Relaxed surfaces of ZrHf (P4/mmm)

Miller indices refer to the conventional cell with roughly a = 3.2 Å, c = 4.5 Å. A slab's termination, or an adsorbate's site, needn't be the most stable one. Unless it was free, the lattice is the bulk crystal's, which may come from another functional.

A (001) slab (3 Hf and 3 Zr atoms), relaxed in r2SCAN with the first 2 atoms held:
6
Lattice="3.1863 0 0 0 3.1863 0 0 0 26.272" pbc="T T F"
Zr 0 0 12.009
Hf 1.593 1.593 14.263
Zr 0 0 7.629
Hf 1.593 1.593 9.701
Zr 0 0 16.562
Hf 1.593 1.593 18.624

A (110) slab (7 Hf and 7 Zr atoms), relaxed in r2SCAN:
14
Lattice="4.5062 0 0 0 4.5088 0 0 0 28.5185" pbc="T T F"
Zr 0 0 7.601
Hf 2.253 2.254 7.657
Zr 2.253 0 9.698
Hf 0 2.254 9.689
Zr 0 0 11.99
Hf 2.253 2.254 12.024
Zr 2.253 0 14.259
Hf 0 2.254 14.259
Zr 0 0 16.529
Hf 2.253 2.254 16.495
Zr 2.253 0 18.82
Hf 0 2.254 18.829
Zr 0 0 20.917
Hf 2.253 2.254 20.862

A (101) slab (6 Hf and 6 Zr atoms), relaxed in r2SCAN:
12
Lattice="3.1863 0 0 0 5.5211 0 0 0 28.0107" pbc="T T F"
Zr 0 0.077 7.644
Hf 1.593 2.7 7.612
Zr 0 3.693 10.035
Hf 1.593 0.927 10.103
Zr 0 1.841 12.725
Hf 1.593 4.588 12.703
Zr 0 0.007 15.285
Hf 1.593 2.781 15.308
Hf 1.593 0.92 17.908
Zr 0 3.675 17.976
Zr 0 1.771 20.367
Hf 1.593 4.669 20.399

A (213) slab (15 Hf and 15 Zr atoms), relaxed in r2SCAN:
30
Lattice="6.3745 0 0 1.5927 6.9446 0 0 0 29.477" pbc="T T F"
Hf 1.598 6.262 7.715
Zr 4.818 6.284 7.669
Zr 3.219 3.744 8.586
Hf 6.377 3.791 8.597
Zr 1.632 1.036 9.624
Hf 4.776 1.028 9.619
Zr 1.612 5.459 10.643
Hf 4.784 5.46 10.617
Hf 3.199 2.938 11.598
Zr 6.387 2.926 11.584
Hf 1.6 0.358 12.677
Zr 4.789 0.355 12.687
Hf 1.595 4.736 13.709
Zr 4.789 4.736 13.71
Zr 3.193 2.192 14.739
Hf 6.38 2.192 14.739
Zr 3.189 6.592 15.767
Hf 6.383 6.591 15.768
Zr 1.596 4.029 16.79
Hf 4.786 4.025 16.8
Hf 3.187 1.446 17.879
Zr 6.373 1.457 17.893
Zr 6.366 5.869 18.834
Hf 3.195 5.868 18.86
Zr 4.754 3.348 19.853
Hf 1.609 3.355 19.858
Zr 3.166 0.639 20.891
Hf 6.383 0.592 20.88
Zr 3.16 5.044 21.808
Hf 6.381 5.066 21.762

A (312) slab (15 Hf and 15 Zr atoms), relaxed in r2SCAN:
30
Lattice="6.3745 0 0 0.0037 7.8064 0 0 0 27.8787" pbc="T T F"
Hf 3.186 7.788 7.738
Zr 6.377 7.786 7.725
Zr 4.755 2.434 8.379
Hf 1.612 2.459 8.425
Zr 3.174 5.222 9.426
Hf 0.006 5.258 9.452
Zr 1.597 7.793 10.318
Hf 4.782 7.801 10.301
Zr 6.367 2.606 11.039
Hf 3.192 2.608 11.068
Hf 1.6 5.181 12.081
Zr 4.774 5.196 12.087
Zr 3.188 7.791 13.036
Hf 6.376 7.799 13.031
Zr 1.593 2.6 13.939
Hf 4.78 2.6 13.939
Hf 3.187 5.208 14.848
Zr 6.376 5.216 14.843
Hf 1.585 0.02 15.798
Zr 4.786 0.005 15.791
Zr 3.192 2.595 16.84
Hf 6.368 2.593 16.811
Zr 1.593 5.215 17.561
Hf 4.781 5.206 17.577
Hf 3.183 7.749 18.426
Zr 0.015 7.786 18.453
Hf 1.574 2.742 19.454
Zr 4.805 2.767 19.499
Hf 0.003 5.219 20.141
Zr 3.187 5.221 20.153

A (112) slab (10 Hf and 10 Zr atoms), relaxed in r2SCAN:
20
Lattice="4.5062 0 0 0 6.3745 0 0 0 29.3427" pbc="T T F"
Zr 0 0.031 7.633
Hf 0 3.159 7.683
Hf 2.253 1.579 9.078
Zr 2.253 4.798 9.107
Zr 0 3.192 10.689
Hf 0 6.373 10.688
Zr 2.253 1.601 12.3
Hf 2.253 4.784 12.285
Zr 0 0.005 13.885
Hf 0 3.189 13.882
Hf 2.253 1.601 15.46
Zr 2.253 4.784 15.458
Zr 0 3.188 17.043
Hf 0 0.005 17.058
Zr 2.253 1.597 18.654
Hf 2.253 4.791 18.655
Zr 0 6.366 20.236
Hf 0 3.211 20.265
Hf 2.253 1.63 21.66
Zr 2.253 4.758 21.71

A (211) slab (22 Hf and 22 Zr atoms), relaxed in r2SCAN:
44
Lattice="6.3745 0 0 -3.1817 10.5704 0 0 0 29.9461" pbc="T T F"
Hf 0.006 10.5 7.784
Zr 3.196 10.502 7.765
Zr 4.777 2.242 8.774
Hf 1.6 2.256 8.823
Zr 0.004 7.747 9.018
Hf 3.192 7.788 9.049
Zr 3.164 4.826 10.248
Hf -0.008 4.82 10.293
Zr -1.582 10.067 10.346
Hf 1.594 10.078 10.322
Zr -0.001 1.966 11.429
Hf 3.198 1.993 11.425
Hf -1.588 7.195 11.56
Zr 1.595 7.209 11.562
Hf 1.603 4.332 12.883
Zr 4.766 4.34 12.892
Zr -0.006 9.564 13.005
Hf 3.193 9.557 13.035
Zr 1.589 1.45 14.219
Hf 4.781 1.458 14.232
Hf -0.001 6.735 14.329
Zr 3.192 6.72 14.334
Zr -0.003 3.847 15.612
Hf 3.19 3.832 15.617
Hf -1.592 9.109 15.715
Zr 1.6 9.117 15.727
Hf -0.004 1.01 16.911
Zr 3.196 1.003 16.941
Zr -1.577 6.228 17.054
Hf 1.586 6.235 17.063
Zr 1.595 3.358 18.384
Hf 4.777 3.372 18.386
Hf -0.009 8.574 18.521
Zr 3.19 8.601 18.517
Hf 1.595 0.489 19.624
Zr 4.771 0.5 19.6
Zr 0.025 5.741 19.698
Hf 3.197 5.747 19.653
Hf -0.003 2.779 20.898
Zr 3.185 2.82 20.928
Hf 1.589 8.312 21.123
Zr -1.588 8.325 21.172
Zr -0.007 0.066 22.181
Hf 3.184 0.067 22.162

A (320) slab (30 Hf and 30 Zr atoms), relaxed in r2SCAN:
60
Lattice="4.5088 0 0 0 22.9771 0 0 0 28.256" pbc="T T F"
Hf 2.254 22.596 7.676
Zr 0 1.748 8.129
Zr 0 13.407 8.073
Hf 2.254 3.94 8.566
Hf 2.254 15.477 8.627
Zr 0 6.172 8.91
Zr 0 17.697 8.974
Hf 2.254 8.373 9.381
Hf 2.254 19.923 9.408
Zr 0 22.061 9.624
Zr 0 10.632 9.73
Hf 2.254 1.335 10.145
Hf 2.254 12.833 10.082
Zr 0 3.57 10.583
Zr 0 15.075 10.622
Hf 2.254 5.766 10.98
Hf 2.254 17.267 11.038
Zr 0 7.938 11.404
Zr 0 19.458 11.486
Hf 2.254 10.141 11.833
Hf 2.254 21.64 11.916
Zr 0 0.867 12.31
Zr 0 12.33 12.276
Hf 2.254 3.093 12.826
Hf 2.254 14.567 12.771
Zr 0 5.333 13.229
Zr 0 16.81 13.274
Hf 2.254 7.52 13.682
Hf 2.254 19.027 13.73
Zr 0 9.714 14.079
Zr 0 21.217 14.177
Hf 2.254 11.904 14.526
Hf 2.254 0.433 14.574
Zr 0 2.621 15.027
Zr 0 14.12 14.982
Hf 2.254 4.861 15.43
Hf 2.254 16.364 15.485
Zr 0 7.087 15.946
Zr 0 18.601 15.98
Hf 2.254 9.291 16.34
Hf 2.254 20.79 16.423
Zr 0 11.473 16.77
Zr 0 0.015 16.852
Hf 2.254 13.664 17.218
Hf 2.254 2.187 17.276
Zr 0 15.856 17.634
Zr 0 4.383 17.673
Hf 2.254 6.618 18.111
Hf 2.254 18.098 18.174
Zr 0 20.299 18.526
Zr 0 8.87 18.632
Hf 2.254 11.008 18.848
Hf 2.254 22.558 18.875
Zr 0 1.781 19.346
Zr 0 13.234 19.282
Hf 2.254 15.454 19.629
Hf 2.254 4.014 19.69
Zr 0 6.205 20.127
Zr 0 17.524 20.183
Hf 2.254 8.335 20.58

A (213) slab (30 Hf and 30 Zr atoms), relaxed in r2SCAN:
60
Lattice="6.3745 0 0 3.1854 13.8892 0 0 0 30.5111" pbc="T T F"
Zr 6.408 13.321 7.732
Hf 3.178 13.305 7.77
Zr 4.802 10.75 8.642
Hf 7.967 10.828 8.606
Zr 3.223 3.591 8.668
Hf 6.371 3.57 8.714
Zr 3.281 7.997 9.576
Hf 6.325 8.047 9.589
Zr 1.624 1.124 9.666
Hf 4.78 1.131 9.666
Zr 1.628 5.41 10.611
Hf 4.781 5.41 10.598
Hf 6.38 12.425 10.645
Zr 3.206 12.435 10.668
Zr 7.995 9.808 11.487
Hf 4.79 9.847 11.558
Hf 3.196 2.936 11.688
Zr 6.389 2.931 11.692
Hf 3.207 7.309 12.592
Zr 6.378 7.303 12.579
Hf 1.601 0.368 12.745
Zr 4.792 0.358 12.772
Zr 4.793 4.749 13.726
Hf 1.601 4.76 13.69
Hf 3.182 11.687 13.721
Zr 6.385 11.686 13.716
Zr 4.791 9.127 14.717
Hf 7.967 9.122 14.686
Zr 3.198 2.198 14.779
Hf 6.378 2.2 14.782
Zr 3.188 6.571 15.732
Hf 6.382 6.57 15.729
Zr 4.78 13.532 15.794
Hf 7.978 13.536 15.825
Zr 1.593 4.021 16.785
Hf 4.785 4.009 16.821
Zr 3.186 10.973 16.795
Hf 6.389 10.971 16.79
Zr 7.968 8.411 17.739
Hf 4.785 8.401 17.766
Hf 3.179 1.46 17.919
Zr 6.382 1.466 17.932
Hf 3.19 5.834 18.823
Zr 6.371 5.839 18.819
Hf 4.781 12.812 18.954
Zr 7.95 12.85 19.024
Zr 6.365 10.223 19.843
Hf 1.605 3.359 19.913
Zr 4.758 3.359 19.901
Hf 3.191 10.234 19.866
Zr 4.762 7.645 20.845
Hf 7.98 7.639 20.845
Hf 6.435 0.723 20.922
Zr 3.104 0.772 20.935
Zr 3.162 5.179 21.843
Hf 6.389 5.2 21.798
Hf 7.979 11.83 21.905
Zr 4.769 11.908 21.869
Hf 6.393 9.354 22.742
Zr 3.163 9.337 22.779

A (113) slab (12 Hf and 12 Zr atoms), relaxed in r2SCAN with the first 10 atoms held:
24
Lattice="4.5062 0 0 2.2531 8.1251 0 0 0 29.3783" pbc="T T F"
Hf 4.506 5.627 11.876
Zr 2.253 0.628 12.501
Hf 2.253 3.753 13.126
Zr 2.253 6.878 13.751
Hf 4.506 1.879 14.377
Zr 4.506 5.004 15.002
Hf 2.253 0.004 15.627
Zr 2.253 3.13 16.252
Hf 2.253 6.255 16.877
Zr 4.506 1.255 17.502
Zr 2.253 8.121 7.71
Hf 4.506 2.981 8.253
Zr 4.506 6.313 8.911
Hf 2.253 1.241 9.335
Zr 2.253 4.352 9.974
Hf 2.253 7.468 10.636
Zr 4.506 2.501 11.236
Hf 4.506 4.368 18.169
Zr 4.506 7.525 18.741
Hf 2.253 2.544 19.44
Zr 2.253 5.627 20.04
Hf 4.506 0.599 20.454
Zr 4.506 3.853 21.187
Hf 4.506 6.951 21.635

A (223) slab (30 Hf and 30 Zr atoms), relaxed in r2SCAN:
60
Lattice="4.5062 0 0 0 22.5393 0 0 0 28.5214" pbc="T T F"
Zr 0 0.141 7.781
Hf 0 19.504 8.115
Hf 2.253 8.132 8.194
Zr 2.253 5.11 8.486
Zr 0 16.326 8.474
Hf 0 13.161 8.963
Hf 2.253 1.758 9.128
Zr 2.253 21.247 9.287
Zr 0 9.899 9.449
Hf 0 6.778 9.711
Hf 2.253 18.076 9.724
Zr 2.253 14.934 10.139
Zr 0 3.677 10.156
Hf 2.253 11.767 10.606
Hf 0 0.522 10.757
Zr 2.253 8.615 11.13
Zr 0 19.882 11.098
Hf 2.253 5.419 11.533
Hf 0 16.709 11.489
Zr 0 13.535 11.958
Zr 2.253 2.288 12.109
Hf 0 10.392 12.466
Hf 2.253 21.656 12.498
Zr 0 7.214 12.916
Zr 2.253 18.513 12.91
Hf 0 4.089 13.336
Hf 2.253 15.325 13.291
Zr 2.253 12.187 13.768
Zr 0 0.911 13.892
Hf 2.253 9.019 14.261
Hf 0 20.289 14.261
Zr 0 17.128 14.63
Zr 2.253 5.852 14.753
Hf 2.253 2.714 15.23
Hf 0 13.95 15.185
Zr 0 10.824 15.605
Zr 2.253 22.066 15.612
Hf 2.253 18.922 16.023
Hf 0 7.647 16.055
Zr 2.253 15.751 16.413
Zr 0 4.504 16.564
Hf 0 1.329 17.032
Hf 2.253 12.62 16.988
Zr 2.253 9.424 17.391
Zr 0 20.696 17.424
Hf 0 17.517 17.764
Hf 2.253 6.272 17.915
Zr 2.253 3.105 18.382
Zr 0 14.361 18.365
Hf 0 11.261 18.811
Hf 2.253 22.502 18.797
Zr 0 8.14 19.072
Zr 2.253 19.331 19.234
Hf 2.253 16.281 19.393
Hf 0 4.878 19.558
Zr 0 1.713 20.047
Zr 2.253 12.929 20.035
Hf 2.253 9.906 20.328
Hf 0 21.074 20.406
Zr 0 17.898 20.74

A (214) slab (15 Hf and 15 Zr atoms), relaxed in r2SCAN with the first 12 atoms held:
30
Lattice="7.1249 0 0 2.85 7.2676 0 0 0 27.8187" pbc="T T F"
Zr 2.85 1.673 11.478
Hf 6.412 5.866 11.92
Zr 7.125 2.791 12.362
Hf 3.562 6.983 12.804
Zr 4.275 3.908 13.246
Hf 4.987 0.833 13.688
Zr 8.55 5.026 14.13
Hf 2.137 1.951 14.572
Zr 5.7 6.144 15.014
Hf 6.412 3.069 15.456
Zr 2.85 7.261 15.898
Hf 3.562 4.186 16.34
Hf 6.454 0.31 7.804
Zr 2.906 4.581 8.1
Hf 3.579 1.373 8.525
Zr 7.157 5.621 8.81
Hf 7.884 2.518 9.393
Zr 4.301 6.706 9.751
Hf 4.915 3.624 10.119
Zr 5.645 0.543 10.639
Hf 2.101 4.78 11.012
Zr 4.308 1.09 16.798
Hf 7.891 5.3 17.215
Zr 1.481 2.276 17.692
Hf 4.963 6.405 18.072
Zr 5.66 3.378 18.416
Hf 6.353 0.198 18.988
Zr 2.85 4.514 19.325
Hf 3.51 1.24 19.682
Zr 7.047 5.57 20.062
